Relaxed structures: Fm-3m NaBr(100) on R-3m RbTmO2(0001)

6 cells of NaBr(100) on 10 of RbTmO2(0001), with [03-1] along [5-1-40]; the film is strained by +0.1% and −3.7% in the plane and +0.9% along its normal. The learned potential PET-MAD placed the film on the substrate, for up to three pairs of terminations. DFT then relaxed up to 6 Å on each side of the interface, with the rest of the substrate held and the rest of the film rigid, and the same atoms of each slab alone.

The interface (42 Br, 42 Na, 60 O, 30 Rb and 30 Tm atoms), relaxed in r2SCAN+rVV10:
204
Lattice="-1.7016 -8.842 0 10.2098 -5.8946 0 0 0 56" pbc="T T F"
Rb 1.575 -8.917 7.573
Rb 8.382 -8.917 7.573
Rb -0.126 -5.97 7.573
Rb 6.68 -5.97 7.573
Rb 4.979 -3.022 7.573
O 3.34 -9.858 9.421
O 1.638 -6.911 9.421
O 8.445 -6.911 9.421
O -0.064 -3.964 9.421
O 6.743 -3.964 9.421
O 8.548 -12.745 9.526
O 0.04 -9.797 9.526
O 6.847 -9.797 9.526
O 5.145 -6.85 9.526
O 3.443 -3.903 9.526
Tm 6.811 -13.749 10.533
Tm 5.11 -10.801 10.533
Tm 3.408 -7.854 10.533
Tm 1.707 -4.907 10.533
Tm 0.005 -1.96 10.533
Tm 8.495 -10.812 10.681
Tm -0.013 -7.865 10.681
Tm 6.793 -7.865 10.681
Tm 5.092 -4.917 10.681
Tm 3.39 -1.97 10.681
O 3.425 -11.773 11.824
O 6.769 -11.808 11.772
O 5.067 -8.861 11.772
O 1.724 -8.825 11.824
O 8.53 -8.825 11.824
O 0.022 -5.878 11.824
O 3.365 -5.914 11.772
O 6.829 -5.878 11.824
O 10.172 -5.914 11.772
O 1.664 -2.966 11.772
Rb 8.508 -12.772 13.876
Rb 3.403 -9.824 13.876
Rb 6.807 -9.824 13.876
Rb 1.702 -6.877 13.876
Rb 5.105 -6.877 13.876
Rb 8.508 -6.877 13.876
Rb 0 -3.93 13.876
Rb 3.403 -3.93 13.876
Rb 6.807 -3.93 13.876
Rb 1.702 -0.982 13.876
O 5.105 -10.807 15.983
O 8.508 -10.807 15.983
O 0 -7.859 15.983
O 3.403 -7.86 15.983
O 6.807 -7.86 15.983
O 1.702 -4.912 15.983
O 5.105 -4.912 15.983
O 8.508 -4.912 15.983
O 0 -1.965 15.983
O 3.403 -1.965 15.983
Tm 6.807 -11.789 17.107
Tm 1.702 -8.842 17.107
Tm 5.105 -8.842 17.107
Tm 8.508 -8.842 17.107
Tm 0 -5.895 17.107
Tm 3.403 -5.895 17.107
Tm 6.807 -5.895 17.107
Tm 1.702 -2.947 17.107
Tm 5.105 -2.947 17.107
Tm 0 0 17.107
O 8.508 -12.772 18.23
O 3.403 -9.824 18.23
O 6.807 -9.824 18.23
O 1.702 -6.877 18.23
O 5.105 -6.877 18.23
O 8.508 -6.877 18.23
O 0 -3.93 18.23
O 3.403 -3.93 18.23
O 6.807 -3.93 18.23
O 1.702 -0.982 18.23
Rb 5.105 -10.807 20.337
Rb 8.508 -10.807 20.337
Rb 0 -7.859 20.337
Rb 3.403 -7.86 20.337
Rb 6.807 -7.86 20.337
Rb 1.702 -4.912 20.337
Rb 5.105 -4.912 20.337
Rb 8.508 -4.912 20.337
Rb 0 -1.965 20.337
Rb 3.403 -1.965 20.337
O 1.677 -8.859 22.42
O 8.484 -8.859 22.421
O -0.025 -5.912 22.42
O 6.782 -5.912 22.421
O 5.081 -2.965 22.42
O 6.841 -11.772 22.472
O -1.668 -8.826 22.469
O 5.141 -8.825 22.474
O 3.438 -5.878 22.472
O 1.736 -2.931 22.47
Tm 5.118 -12.766 23.502
Tm 3.417 -9.819 23.504
Tm 1.716 -6.873 23.503
Tm 8.521 -6.873 23.5
Tm 0.014 -3.926 23.501
Tm 8.496 -12.783 23.636
Tm 6.793 -9.835 23.641
Tm 5.092 -6.888 23.642
Tm 3.39 -3.941 23.638
Tm 1.689 -0.993 23.635
O 5.061 -10.836 24.625
O 3.359 -7.887 24.624
O 1.658 -4.94 24.625
O 8.467 -4.941 24.625
O -0.042 -1.992 24.625
O 1.763 -10.775 24.728
O 8.572 -10.774 24.729
O 0.062 -7.829 24.726
O 6.873 -7.825 24.732
O 5.17 -4.878 24.73
Rb 3.515 -11.737 26.518
Rb 1.807 -8.789 26.515
Rb 8.636 -8.773 26.516
Rb 0.109 -5.834 26.513
Rb 6.939 -5.83 26.516
Br 8.548 -6.857 30.228
Br -0.509 -4.864 30.238
Na 8.267 -13.23 30.33
Br 5.707 -11.772 30.277
Br 0.642 -8.775 30.266
Br 4.59 -7.82 30.32
Br 3.479 -3.868 30.3
Na 7.116 -9.316 30.399
Na 2.07 -6.318 30.424
Na 0.928 -2.399 30.355
Na 3.188 -10.264 30.478
Na 6 -5.378 30.47
Br 8.285 -13.226 33.301
Na 5.738 -11.754 33.296
Br 7.155 -9.297 33.33
Na 0.624 -8.798 33.29
Na 4.599 -7.821 33.308
Na 8.573 -6.842 33.284
Br 2.043 -6.342 33.343
Na -0.507 -4.873 33.283
Na 3.463 -3.888 33.301
Br 0.91 -2.415 33.312
Br 3.18 -10.276 33.367
Br 6.021 -5.367 33.362
Na 8.291 -13.225 36.302
Br 5.738 -11.752 36.302
Na 3.186 -10.278 36.302
Na 7.156 -9.296 36.302
Br 0.633 -8.805 36.302
Br 4.604 -7.822 36.302
Br 8.574 -6.84 36.302
Na 2.051 -6.348 36.302
Na 6.022 -5.366 36.302
Br -0.501 -4.875 36.302
Br 3.469 -3.892 36.302
Na 0.917 -2.419 36.302
Br 8.291 -13.225 39.275
Na 5.738 -11.752 39.275
Br 3.186 -10.278 39.275
Br 7.156 -9.296 39.275
Na 0.633 -8.805 39.275
Na 4.604 -7.822 39.275
Na 8.574 -6.84 39.275
Br 2.051 -6.348 39.275
Br 6.022 -5.366 39.275
Na -0.501 -4.875 39.275
Na 3.469 -3.892 39.275
Br 0.917 -2.419 39.275
Na 8.291 -13.225 42.248
Br 5.738 -11.752 42.248
Na 3.186 -10.278 42.248
Na 7.156 -9.296 42.248
Br 0.633 -8.805 42.248
Br 4.604 -7.822 42.248
Br 8.574 -6.84 42.248
Na 2.051 -6.348 42.248
Na 6.022 -5.366 42.248
Br -0.501 -4.875 42.248
Br 3.469 -3.892 42.248
Na 0.917 -2.419 42.248
Br 8.294 -13.226 45.202
Na 5.748 -11.751 45.24
Br 3.189 -10.278 45.202
Br 7.16 -9.296 45.202
Na 0.643 -8.804 45.24
Na 4.614 -7.821 45.24
Na 8.584 -6.839 45.24
Br 2.055 -6.349 45.202
Br 6.025 -5.366 45.202
Na -0.491 -4.874 45.24
Na 3.479 -3.892 45.24
Br 0.92 -2.419 45.202
Na 8.297 -13.229 48.118
Na 3.192 -10.282 48.118
Na 7.163 -9.3 48.118
Na 2.058 -6.352 48.118
Na 6.029 -5.37 48.118
Na 0.924 -2.423 48.118
Br 5.744 -11.757 48.262
Br 0.639 -8.809 48.262
Br 4.609 -7.827 48.262
Br 8.58 -6.844 48.262
Br -0.496 -4.88 48.262
Br 3.475 -3.897 48.262

The strained slab of Fm-3m NaBr(100) alone (42 Br and 42 Na atoms), relaxed in r2SCAN+rVV10:
84
Lattice="-1.7016 -8.842 0 10.2098 -5.8946 0 0 0 32" pbc="T T F"
Br 5.756 -11.768 7.022
Br 0.65 -8.82 7.019
Br 4.621 -7.838 7.015
Br 8.592 -6.855 7.023
Br -0.484 -4.89 7.019
Br 3.487 -3.908 7.016
Na 8.31 -13.241 7.162
Na 3.205 -10.294 7.163
Na 7.176 -9.311 7.163
Na 2.069 -6.364 7.161
Na 6.042 -5.382 7.163
Na 0.935 -2.434 7.162
Na 5.751 -11.764 10.03
Na 0.645 -8.817 10.029
Na 4.616 -7.835 10.027
Na 8.587 -6.853 10.032
Na -0.489 -4.888 10.03
Na 3.481 -3.906 10.027
Br 8.302 -13.238 10.075
Br 3.196 -10.29 10.072
Br 7.167 -9.308 10.074
Br 2.063 -6.362 10.072
Br 6.032 -5.379 10.073
Br 0.929 -2.432 10.074
Na 8.299 -13.234 13.025
Br 5.747 -11.76 13.025
Na 3.194 -10.287 13.025
Na 7.165 -9.304 13.025
Br 0.642 -8.813 13.025
Br 4.612 -7.83 13.025
Br 8.583 -6.848 13.025
Na 2.06 -6.357 13.025
Na 6.03 -5.374 13.025
Br -0.493 -4.883 13.025
Br 3.478 -3.901 13.025
Na 0.926 -2.427 13.025
Br 8.299 -13.234 15.998
Na 5.747 -11.76 15.998
Br 3.194 -10.287 15.998
Br 7.165 -9.304 15.998
Na 0.642 -8.813 15.998
Na 4.612 -7.83 15.998
Na 8.583 -6.848 15.998
Br 2.06 -6.357 15.998
Br 6.03 -5.374 15.998
Na -0.493 -4.883 15.998
Na 3.478 -3.901 15.998
Br 0.926 -2.427 15.998
Na 8.299 -13.234 18.971
Br 5.747 -11.76 18.971
Na 3.194 -10.287 18.971
Na 7.165 -9.304 18.971
Br 0.642 -8.813 18.971
Br 4.612 -7.83 18.971
Br 8.583 -6.848 18.971
Na 2.06 -6.357 18.971
Na 6.03 -5.374 18.971
Br -0.493 -4.883 18.971
Br 3.478 -3.901 18.971
Na 0.926 -2.427 18.971
Br 8.303 -13.234 21.925
Br 3.198 -10.287 21.925
Br 7.168 -9.305 21.925
Br 2.063 -6.357 21.925
Br 6.034 -5.375 21.925
Br 0.929 -2.427 21.925
Na 5.757 -11.76 21.963
Na 0.652 -8.812 21.963
Na 4.622 -7.83 21.963
Na 8.593 -6.847 21.963
Na -0.483 -4.883 21.963
Na 3.488 -3.9 21.963
Na 8.306 -13.238 24.841
Na 3.201 -10.29 24.841
Na 7.172 -9.308 24.841
Na 2.067 -6.361 24.841
Na 6.037 -5.378 24.841
Na 0.932 -2.431 24.841
Br 5.753 -11.765 24.985
Br 0.648 -8.818 24.985
Br 4.618 -7.835 24.985
Br 8.589 -6.853 24.985
Br -0.487 -4.888 24.985
Br 3.484 -3.906 24.985
